Relaxed crystal structures

CsOs3W2O14 (R-3m), relaxed in r2SCAN+U:
{"group": "R-3m", "cell": {"a": 7.232, "c": 23.865}, "sites": [["Cs", "3a", 0, 0, 0], ["Os", "9d", 0.5, 0, 0.5], ["W", "6c", 0, 0, 0.2745], ["O", "6c", 0, 0, 0.3461], ["O", "18h", 0.8621, 0.1379, 0.2507], ["O", "18h", 0.1227, 0.8773, 0.1591]]}

Cs4MnW4Tc3O18F6 (P1), relaxed in r2SCAN+U:
{"group": "P1", "cell": {"a": 7.282, "b": 7.295, "c": 12.948, "alpha": 90.19, "beta": 106.24, "gamma": 119.72}, "sites": [["Cs", "1a", 0, 0, 0], ["Cs", "1a", 0.0156, 0.4959, 0.525], ["Cs", "1a", 0.239, 0.6198, 0.8526], ["Cs", "1a", 0.2547, 0.1176, 0.3835], ["Mn", "1a", 0.6353, 0.8121, 0.4484], ["W", "1a", 0.109, 0.5402, 0.1845], ["W", "1a", 0.61, 0.0557, 0.182], ["W", "1a", 0.6219, 0.3093, 0.9284], ["W", "1a", 0.6343, 0.5616, 0.1844], ["Tc", "1a", 0.1405, 0.0678, 0.7021], ["Tc", "1a", 0.6354, 0.0666, 0.7016], ["Tc", "1a", 0.6365, 0.564, 0.7005], ["O", "1a", 0.3146, 0.1503, 0.8608], ["O", "1a", 0.3244, 0.8459, 0.1702], ["O", "1a", 0.3258, 0.973, 0.6715], ["O", "1a", 0.3333, 0.4877, 0.1793], ["O", "1a", 0.3358, 0.3524, 0.68], ["O", "1a", 0.569, 0.7795, 0.7151], ["O", "1a", 0.5696, 0.0924, 0.0424], ["O", "1a", 0.5703, 0.4733, 0.0432], ["O", "1a", 0.5749, 0.2802, 0.2243], ["O", "1a", 0.6998, 0.1478, 0.8599], ["O", "1a", 0.7042, 0.3518, 0.6794], ["O", "1a", 0.7044, 0.8583, 0.1762], ["O", "1a", 0.7083, 0.5466, 0.8623], ["O", "1a", 0.9331, 0.78, 0.7152], ["O", "1a", 0.942, 0.2805, 0.2224], ["O", "1a", 0.9446, 0.1569, 0.7258], ["O", "1a", 0.9527, 0.4642, 0.0416], ["O", "1a", 0.9569, 0.6631, 0.2216], ["F", "1a", 0.2943, 0.6482, 0.3494], ["F", "1a", 0.551, 0.5582, 0.533], ["F", "1a", 0.5643, 0.9936, 0.5357], ["F", "1a", 0.7017, 0.0545, 0.3474], ["F", "1a", 0.7196, 0.6491, 0.3491], ["F", "1a", 0.9735, 0.9949, 0.5358]]}

CsWTcO5F (Imma), relaxed in r2SCAN+U:
{"group": "Imma", "cell": {"a": 7.298, "b": 7.42, "c": 10.247}, "sites": [["Cs", "4e", 0, 0.25, 0.6143], ["Tc", "4a", 0, 0, 0], ["W", "4c", 0.25, 0.25, 0.25], ["F", "4e", 0, 0.25, 0.9202], ["O", "4e", 0, 0.25, 0.3117], ["O", "16j", 0.1882, 0.0692, 0.1261]]}

CsFe3W2O11 (P321), relaxed in r2SCAN+U:
{"group": "P321", "cell": {"a": 5.743, "c": 9.79}, "sites": [["Cs", "1b", 0, 0, 0.5], ["Fe", "3e", 0.3305, 0, 0], ["W", "2d", "1/3", "2/3", 0.2733], ["O", "3e", 0.6683, 0, 0], ["O", "2d", "1/3", "2/3", 0.4512], ["O", "6g", 0.6291, 0.6732, 0.2075]]}

NaMnFe3W2O12 (R3), relaxed in r2SCAN+U:
{"group": "R3", "cell": {"a": 5.65, "c": 26.083}, "sites": [["Na", "3a", 0, 0, 0.8662], ["Mn", "3a", 0, 0, 0.4672], ["Fe", "9b", 0.3265, -0.0076, 0], ["W", "3a", 0, 0, 0.1113], ["W", "3a", 0, 0, 0.2235], ["O", "9b", 0.6677, 0.0156, 0.0007], ["O", "9b", 0.2635, 0.9565, 0.0783], ["O", "9b", 0.7239, 0.957, 0.1662], ["O", "9b", 0.2962, 0.0312, 0.2566]]}

Ba3Fe3CrW3O18 (P3), relaxed in r2SCAN+U:
{"group": "P3", "cell": {"a": 5.751, "c": 13.131}, "sites": [["Ba", "1c", "2/3", "1/3", 0.304], ["Ba", "1a", 0, 0, 0.5114], ["Ba", "1b", "1/3", "2/3", 0.7065], ["Cr", "1b", "1/3", "2/3", 0.4058], ["Fe", "3d", 0.3334, 0.0048, 0.0176], ["W", "1a", 0, 0, 0.2422], ["W", "1c", "2/3", "1/3", 0.573], ["W", "1c", "2/3", "1/3", 0.795], ["O", "3d", 0.6568, -0.0131, 0.0107], ["O", "3d", 0.29, 0.045, 0.1642], ["O", "3d", 0.1878, 0.3148, 0.3375], ["O", "3d", 0.5194, 0.5122, 0.502], ["O", "3d", 0.8463, 0.6181, 0.6757], ["O", "3d", 0.9563, 0.3593, 0.8576]]}

AlW3Mo2O12 (Cmmm), relaxed in r2SCAN+U:
{"group": "Cmmm", "cell": {"a": 6.655, "b": 19.657, "c": 3.095}, "sites": [["Al", "2a", 0, 0, 0], ["Mo", "4i", 0, 0.3311, 0], ["W", "4j", 0, 0.1605, 0.5], ["W", "2c", 0.5, 0, 0.5], ["O", "4j", 0, 0.0629, 0.5], ["O", "4j", 0, 0.2582, 0.5], ["O", "4j", 0, 0.4039, 0.5], ["O", "4g", 0.2964, 0, 0], ["O", "8p", 0.3106, 0.3367, 0]]}

Na4CrOsW2O12 (P-1), relaxed in r2SCAN+U:
{"group": "P-1", "cell": {"a": 5.356, "b": 5.394, "c": 7.613, "alpha": 89.84, "beta": 89.96, "gamma": 90.01}, "sites": [["Na", "2i", 0.9941, 0.0246, 0.2316], ["Na", "2i", 0.5022, 0.5192, 0.2316], ["Cr", "1c", 0, 0.5, 0], ["Os", "1f", 0.5, 0, 0.5], ["W", "1d", 0.5, 0, 0], ["W", "1g", 0, 0.5, 0.5], ["O", "2i", 0.0615, 0.4914, 0.2576], ["O", "2i", 0.4305, 0.9889, 0.2516], ["O", "2i", 0.7206, 0.2696, 0.0317], ["O", "2i", 0.7699, 0.7783, 0.0304], ["O", "2i", 0.713, 0.287, 0.4648], ["O", "2i", 0.7879, 0.7865, 0.4646]]}

Na4FeOsW2O12 (P-1), relaxed in r2SCAN+U:
{"group": "P-1", "cell": {"a": 5.365, "b": 5.422, "c": 7.64, "alpha": 89.95, "beta": 89.93, "gamma": 89.97}, "sites": [["Na", "2i", 0.9918, 0.0306, 0.234], ["Na", "2i", 0.5052, 0.5248, 0.2343], ["Fe", "1c", 0, 0.5, 0], ["Os", "1f", 0.5, 0, 0.5], ["W", "1d", 0.5, 0, 0], ["W", "1g", 0, 0.5, 0.5], ["O", "2i", 0.0706, 0.4884, 0.2609], ["O", "2i", 0.4256, 0.9882, 0.252], ["O", "2i", 0.7108, 0.2743, 0.035], ["O", "2i", 0.7748, 0.7878, 0.0347], ["O", "2i", 0.719, 0.2804, 0.4616], ["O", "2i", 0.7818, 0.7806, 0.4603]]}

Na3SrCrW2ReO12 (P1), relaxed in r2SCAN+U:
{"group": "P1", "cell": {"a": 5.457, "b": 5.441, "c": 7.729, "alpha": 89.92, "beta": 90.08, "gamma": 90.44}, "sites": [["Sr", "1a", 0.9936, 0.0039, 0.2397], ["Na", "1a", 0.0022, 0.9975, 0.7612], ["Na", "1a", 0.4896, 0.5032, 0.2313], ["Na", "1a", 0.5088, 0.4975, 0.7679], ["Cr", "1a", -0.0017, 0.4999, -0.0017], ["Re", "1a", 0.5003, -0.0004, 0.5004], ["W", "1a", 0.4983, 0.0003, -0.0074], ["W", "1a", 0.0005, 0.4995, 0.506], ["O", "1a", 0.0339, 0.5302, 0.2561], ["O", "1a", 0.9626, 0.4622, 0.745], ["O", "1a", 0.474, 0.9562, 0.2464], ["O", "1a", 0.5291, 0.0436, 0.7516], ["O", "1a", 0.7289, 0.2606, 0.0339], ["O", "1a", 0.2652, 0.7425, 0.967], ["O", "1a", 0.7616, 0.7711, -0.0049], ["O", "1a", 0.2363, 0.2303, 1.0033], ["O", "1a", 0.725, 0.281, 0.4623], ["O", "1a", 0.275, 0.7178, 0.5354], ["O", "1a", 0.7858, 0.7792, 0.5044], ["O", "1a", 0.2157, 0.2198, 0.498]]}

Na3BaCrW2ReO12 (P2/c), relaxed in r2SCAN+U:
{"group": "P2/n", "cell": {"a": 7.751, "b": 7.761, "c": 7.758, "beta": 90.23}, "sites": [["Ba", "2e", 0.25, 0.2437, 0.25], ["Na", "2e", 0.25, 0.7602, 0.25], ["Na", "2f", 0.75, 0.2227, 0.25], ["Na", "2f", 0.75, 0.7615, 0.25], ["Cr", "2a", 0, 0, 0], ["Re", "2b", 0.5, 0.5, 0], ["W", "2d", 0.5, 0, 0], ["W", "2c", 0, 0.5, 0], ["O", "4g", 0.2549, 0.0246, 0.9786], ["O", "4g", 0.9754, 0.2565, 0.0251], ["O", "4g", 0.0214, 0.9769, 0.2552], ["O", "4g", 0.2469, 0.4725, 0.9757], ["O", "4g", 0.5254, 0.2469, 0.026], ["O", "4g", 0.4733, 0.5252, 0.2529]]}

Na3SrCrW2ReO12 (P2/c), relaxed in r2SCAN+U:
{"group": "P2/n", "cell": {"a": 7.691, "b": 7.694, "c": 7.697, "beta": 90.1}, "sites": [["Sr", "2e", 0.25, 0.241, 0.25], ["Na", "2e", 0.25, 0.7596, 0.25], ["Na", "2f", 0.75, 0.2218, 0.25], ["Na", "2f", 0.75, 0.7603, 0.25], ["Cr", "2a", 0, 0, 0], ["Re", "2b", 0.5, 0.5, 0], ["W", "2d", 0.5, 0, 0], ["W", "2c", 0, 0.5, 0], ["O", "4g", 0.2544, 0.0321, 0.9796], ["O", "4g", 0.9739, 0.2559, 0.0326], ["O", "4g", 0.0264, 0.9753, 0.2546], ["O", "4g", 0.2471, 0.465, 0.9747], ["O", "4g", 0.5273, 0.247, 0.0332], ["O", "4g", 0.4666, 0.5274, 0.2529]]}
